Relaxed crystal structures

CuGa3P2Se2 (C2), relaxed in r2SCAN:
{"group": "I2", "cell": {"a": 5.518, "b": 5.529, "c": 11.043, "beta": 89.66}, "sites": [["Cu", "2a", 0, 0, 0], ["Ga", "2b", 0.5, 0.443, 0], ["Ga", "4c", 0.0289, 0.4768, 0.25], ["P", "4c", 0.2401, 0.2164, 0.1209], ["Se", "4c", 0.7499, 0.7245, 0.1228]]}
